Relaxed point defects in NbTaO4 (I41/a)

Each is one defect in a periodic cell, named by the atoms that it adds and removes. Nearby atoms may have rearranged, and its site needn't be the most stable one. Unless it was free, the lattice is the bulk crystal's, which may come from another functional.

One Nb vacancy (Nb15O64Ta16), relaxed in r2SCAN:
95
Lattice="-6.8849 -6.8849 -2.9762 0 0 11.9046 0 13.7697 -23.8093" pbc="T T T"
O -5.206 7.109 -22.091
Ta -4.957 8.615 -21.02
O -3.051 8.602 -20.851
O -6.714 5.12 -20.798
Nb -1.595 12.039 -20.663
Nb -5.15 5.294 -19.516
O -1.734 10.481 -19.355
O -5.187 7.312 -19.346
O -6.514 5.248 -17.88
O -3.315 8.596 -17.868
Nb -1.712 8.711 -16.513
O -5.173 3.169 -16.325
Ta -5.18 5.082 -16.254
O -5.24 7.27 -16.329
O -1.71 10.657 -16.342
O -3.621 5.209 -14.985
O -6.709 5.242 -14.879
O -3.166 8.604 -14.899
O -0.272 8.603 -14.869
Nb -1.596 12.046 -14.741
Ta -5.16 8.598 -14.618
Nb -5.138 5.246 -13.567
O -5.132 3.325 -13.35
O -1.692 6.512 -13.405
O -5.102 7.199 -13.431
Ta -1.866 8.47 -13.417
O -1.689 10.509 -13.398
O -0.292 8.597 -12.153
Nb -5.334 1.731 -12.07
O -6.522 5.207 -11.907
O -3.777 5.213 -11.865
O -2.848 8.585 -11.881
Ta -1.83 5.159 -11.763
O -1.601 6.704 -10.476
O -1.613 10.653 -10.483
Nb -1.343 8.744 -10.442
O -5.15 0.319 -10.343
O -5.171 3.145 -10.343
Ta -5.17 5.122 -10.307
Nb -1.598 5.158 -9.108
O -6.699 -1.659 -8.853
O -3.111 1.733 -8.925
O -3.611 5.172 -8.937
Ta -5.073 1.734 -8.786
O -0.392 8.574 -8.703
Ta -5.116 -1.832 -7.617
O -1.742 6.525 -7.459
O -5.072 0.167 -7.442
O -5.093 3.284 -7.425
O -1.754 3.817 -7.378
Ta -1.765 8.468 -7.217
Nb -5.228 1.731 -6.085
O -6.493 -1.806 -6.022
O -0.182 8.576 -6.003
O -3.122 1.728 -5.923
O -3.795 5.302 -5.889
Ta -1.827 5.201 -5.834
O -1.764 3.642 -4.548
O -5.218 -3.836 -4.432
Nb -5.155 -1.588 -4.352
O -5.151 0.314 -4.411
Ta -1.877 1.604 -4.39
O -1.689 6.717 -4.368
O -0.391 1.735 -3.076
Nb -1.577 5.151 -3.127
O -6.695 -1.785 -3.012
O -3.62 -1.738 -3.035
O -3.227 1.729 -2.983
Ta -5.267 1.752 -2.759
Ta -5.146 -1.793 -1.653
O -5.135 -3.726 -1.566
O -1.75 -0.156 -1.542
O -5.191 0.153 -1.507
O -1.767 3.793 -1.509
Nb -1.773 1.846 -1.341
Ta -1.825 -1.712 -0.182
O -6.522 -1.771 -0.023
O -3.779 -1.758 -0.02
O -3.301 1.702 0.025
O -0.244 1.705 0.037
Ta -1.798 1.574 1.335
O -1.757 -0.355 1.468
O -1.744 3.614 1.461
Nb -5.163 -1.644 1.595
O -5.221 -3.676 1.711
O -3.597 -1.762 2.912
O -0.525 1.719 2.936
Nb -1.536 1.858 4.431
O -5.178 -3.843 4.451
O -1.782 -0.198 4.522
Ta -1.819 -1.749 5.803
O -3.792 -1.842 5.946
O -0.423 1.718 5.985
Nb -5.298 -5.15 6.078
O -1.767 -0.329 7.374
